Relaxed structures: P4/nmm TaMoN(001) on F-43m ErNiSb(100)

4 cells of TaMoN(001) on 2 of ErNiSb(100), with [010] along [001]; the film is strained by +1.8% and +1.8% in the plane and −0.9% along its normal. The learned potential PET-MAD placed the film on the substrate, for up to three pairs of terminations. DFT then relaxed up to 6 Å on each side of the interface, with the rest of the substrate held and the rest of the film rigid, and the same atoms of each slab alone.

The interface (16 Er, 16 Mo, 16 N, 16 Ni, 16 Sb and 16 Ta atoms), relaxed in r2SCAN+rVV10:
96
Lattice="4.4206 4.4206 0 -4.4206 4.4206 0 0 0 53.76" pbc="T T F"
Ni 0.001 6.634 7.026
Er -2.128 2.213 8.236
Er 2.125 2.214 8.235
Sb -0.003 4.434 8.206
Sb -0.002 8.832 8.203
Ni -2.21 4.424 9.82
Ni 2.21 4.423 9.821
Sb -2.205 2.211 11.388
Sb 2.2 2.211 11.388
Er -0.002 4.428 11.391
Er -0.001 8.835 11.391
Ni 0 2.21 12.976
Ni 0 6.631 12.976
Sb 0 0 14.539
Er -2.21 2.21 14.539
Er 2.21 2.21 14.539
Sb 0 4.421 14.539
Ni -2.21 4.421 16.101
Ni 2.21 4.421 16.101
Er 0 0 17.664
Sb -2.21 2.21 17.664
Sb 2.21 2.21 17.664
Er 0 4.421 17.664
Ni 0 2.21 19.227
Ni 0 6.631 19.227
Sb 0 0 20.79
Er -2.21 2.21 20.79
Er 2.21 2.21 20.79
Sb 0 4.421 20.79
Ni -2.21 4.421 22.353
Ni 2.21 4.421 22.353
Er 0 0 23.916
Sb -2.21 2.21 23.916
Sb 2.21 2.21 23.916
Er 0 4.421 23.916
Ni 0 2.21 25.479
Ni 0 6.631 25.479
Er -2.205 2.21 27.041
Er 2.203 2.21 27.041
Sb -0.001 4.425 27.043
Sb -0.001 8.836 27.043
Ni -2.212 4.42 28.599
Ni 2.208 4.42 28.599
Sb -2.115 2.21 30.153
Sb 2.109 2.21 30.154
Er -0.002 4.597 30.166
Er -0.002 8.664 30.167
Ni -0.004 2.21 31.537
N -2.221 4.42 33.242
N 2.199 4.42 33.243
N -0.011 6.63 33.195
N -0.013 2.21 33.354
Ta -2.162 6.63 33.401
Ta 2.14 6.631 33.403
Ta -0.012 0.019 33.514
Ta -0.01 4.401 33.514
Mo -0.011 2.21 35.413
Mo -2.222 4.42 35.381
Mo 2.199 4.42 35.381
Mo -0.011 6.63 35.371
Mo 2.198 2.21 36.831
Mo -0.012 4.43 36.825
Mo 4.409 4.409 36.825
Mo 2.199 6.63 36.831
Ta -0.012 2.21 38.663
Ta -2.222 4.42 38.663
Ta 2.198 4.42 38.663
Ta -0.012 6.63 38.663
N 2.197 2.209 38.999
N -0.013 4.419 38.999
N 4.408 4.419 38.999
N 2.197 6.629 38.999
N -0.013 2.209 40.896
N -2.223 4.419 40.896
N 2.198 4.419 40.896
N -0.013 6.63 40.896
Ta 2.198 2.209 41.233
Ta -0.012 4.42 41.233
Ta 4.409 4.42 41.233
Ta 2.198 6.63 41.233
Mo -0.019 2.204 43.058
Mo -2.23 4.415 43.058
Mo 2.191 4.415 43.058
Mo -0.019 6.625 43.058
Mo 2.194 2.204 44.523
Mo -0.017 4.414 44.523
Mo 4.404 4.414 44.523
Mo 2.194 6.625 44.523
Ta -0.015 2.205 46.328
Ta -2.225 4.416 46.328
Ta 2.195 4.416 46.328
Ta -0.015 6.626 46.328
N 2.194 2.204 46.692
N -0.016 4.414 46.692
N 4.404 4.414 46.692
N 2.194 6.624 46.692

The strained slab of P4/nmm TaMoN(001) alone (16 Mo, 16 N and 16 Ta atoms), relaxed in r2SCAN+rVV10:
48
Lattice="4.4206 4.4206 0 -4.4206 4.4206 0 0 0 26.88" pbc="T T F"
N -0.015 2.213 6.679
N -2.226 4.423 6.679
N 2.195 4.423 6.679
N -0.015 6.634 6.679
Ta 2.196 2.215 7.061
Ta -0.014 4.425 7.061
Ta 4.406 4.425 7.061
Ta 2.196 6.635 7.061
Mo -0.016 2.213 8.857
Mo -2.226 4.423 8.857
Mo 2.194 4.423 8.857
Mo -0.016 6.633 8.857
Mo 2.194 2.213 10.328
Mo -0.016 4.423 10.328
Mo 4.404 4.423 10.328
Mo 2.194 6.633 10.328
Ta -0.015 2.214 12.156
Ta -2.226 4.424 12.156
Ta 2.195 4.424 12.156
Ta -0.015 6.635 12.156
N 2.194 2.213 12.492
N -0.016 4.423 12.492
N 4.404 4.423 12.492
N 2.194 6.634 12.492
N -0.016 2.213 14.389
N -2.226 4.423 14.389
N 2.194 4.423 14.389
N -0.016 6.634 14.389
Ta 2.195 2.213 14.725
Ta -0.015 4.424 14.725
Ta 4.405 4.424 14.725
Ta 2.195 6.634 14.725
Mo -0.023 2.208 16.55
Mo -2.233 4.419 16.55
Mo 2.188 4.419 16.55
Mo -0.023 6.629 16.55
Mo 2.191 2.208 18.015
Mo -0.02 4.419 18.015
Mo 4.401 4.419 18.015
Mo 2.191 6.629 18.015
Ta -0.018 2.21 19.82
Ta -2.229 4.42 19.82
Ta 2.192 4.42 19.82
Ta -0.018 6.63 19.82
N 2.191 2.208 20.185
N -0.02 4.418 20.185
N 4.401 4.418 20.185
N 2.191 6.628 20.185
